Relaxed structures: P42/nmc Zn3P2(100) on I-42d CuInSe2(110)

1 cell of Zn3P2(100) on 2 of CuInSe2(110), with [010] along [1-10]; the film is strained by +2.7% and +2.3% in the plane and −1.5% along its normal. The learned potential PET-MAD placed the film on the substrate, for up to three pairs of terminations. DFT then relaxed up to 6 Å on each side of the interface, with the rest of the substrate held and the rest of the film rigid, and the same atoms of each slab alone.

The strained slab of P42/nmc Zn3P2(100) alone (48 P and 72 Zn atoms), relaxed in r2SCAN+rVV10:
120
Lattice="4.7131 6.689 0 -9.4933 6.689 0 0 0 38.4" pbc="T T F"
P -1.16 0.822 7.288
P 1.032 3.934 7.291
Zn 1.093 1.562 7.533
Zn 1.591 6.217 7.66
Zn -1.056 3.076 7.986
P -4.727 10.671 9.136
P -7.08 7.323 9.191
P 0.079 7.279 9.213
Zn 2.269 3.85 9.255
Zn 4.049 6.376 9.251
P -2.496 4.087 9.463
Zn -5.071 8.328 9.657
Zn -2.638 11.781 9.661
Zn -1.901 6.282 9.755
Zn 0.348 9.48 9.754
Zn 1.343 6.396 11.006
Zn -1.065 3.086 11.065
Zn -8.089 8.03 11.232
P -3.574 7.405 11.251
Zn -3.926 10.097 11.271
P -1.262 10.69 11.253
P 1.162 3.973 11.378
P 3.564 7.375 11.379
Zn -3.77 4.988 11.582
Zn -1.454 8.369 11.772
Zn 2.416 3.501 13.296
P -2.393 4.043 13.294
Zn -6.847 5.005 13.298
Zn -0.246 5.013 13.294
Zn 4.428 6.337 13.293
P 0.035 7.347 13.294
P -7.143 7.356 13.296
Zn -4.818 7.811 13.298
Zn 2.147 8.384 13.292
P -4.749 10.675 13.295
Zn -3.762 4.976 15.002
Zn -1.334 8.276 14.997
P 1.109 3.995 15.244
P 3.52 7.388 15.241
Zn -8.179 8.071 15.243
P -3.571 7.386 15.287
Zn -3.772 9.998 15.284
P -1.267 10.684 15.285
Zn -1.131 3.108 15.526
Zn 1.303 6.408 15.528
Zn 2.356 3.575 17.234
P -2.493 4.042 17.234
Zn -6.892 5.043 17.233
Zn -2.21 6.376 17.24
Zn 4.388 6.379 17.23
P -0.065 7.348 17.234
P -7.206 7.395 17.233
Zn -4.882 7.889 17.231
Zn 0.107 9.696 17.238
P -4.81 10.716 17.23
Zn -1.129 3.107 18.939
Zn 1.299 6.409 18.941
P 1.109 3.995 19.224
P -3.576 7.389 19.179
P 3.521 7.386 19.217
Zn -8.18 8.07 19.224
Zn -3.777 10.002 19.179
P -1.269 10.686 19.183
Zn -3.767 4.979 19.466
Zn -1.337 8.279 19.469
Zn 2.416 3.501 21.171
P -2.393 4.043 21.168
Zn -6.847 5.005 21.173
Zn -0.246 5.013 21.168
Zn 4.428 6.337 21.167
P 0.035 7.347 21.169
P -7.143 7.356 21.17
Zn -4.818 7.811 21.173
Zn 2.147 8.384 21.167
P -4.749 10.675 21.169
Zn -3.762 4.976 22.877
Zn -1.334 8.276 22.872
P 1.109 3.995 23.118
P 3.52 7.388 23.116
Zn -8.179 8.071 23.117
P -3.571 7.386 23.162
Zn -3.772 9.998 23.158
P -1.267 10.684 23.16
Zn -1.131 3.108 23.401
Zn 1.303 6.408 23.402
Zn 2.356 3.575 25.109
P -2.493 4.042 25.109
Zn -6.892 5.043 25.108
Zn -2.21 6.376 25.115
Zn 4.388 6.379 25.104
P -0.065 7.348 25.108
P -7.206 7.395 25.107
Zn -4.882 7.889 25.106
Zn 0.107 9.696 25.113
P -4.81 10.716 25.105
Zn -1.006 3.017 26.619
Zn 1.312 6.394 26.809
P -3.621 7.42 27.012
P -1.319 10.691 27.013
Zn -8.035 7.986 27.116
P 1.108 3.972 27.168
P 3.521 7.391 27.159
Zn -3.861 10.033 27.177
Zn -1.375 8.284 27.302
Zn -3.814 4.994 27.38
Zn -0.566 5.089 28.633
Zn 1.913 8.598 28.633
Zn -4.599 12.973 28.742
Zn -6.872 9.744 28.753
P 0.047 7.286 28.92
Zn -6.543 5.011 29.115
Zn -4.746 7.554 29.112
P -2.555 4.111 29.184
P -7.222 7.402 29.249
P -4.862 10.744 29.228
Zn -1.388 8.297 30.392
Zn -4.077 5.183 30.745
Zn -3.546 9.812 30.894
P -3.481 7.446 31.054
P -1.293 10.551 31.058
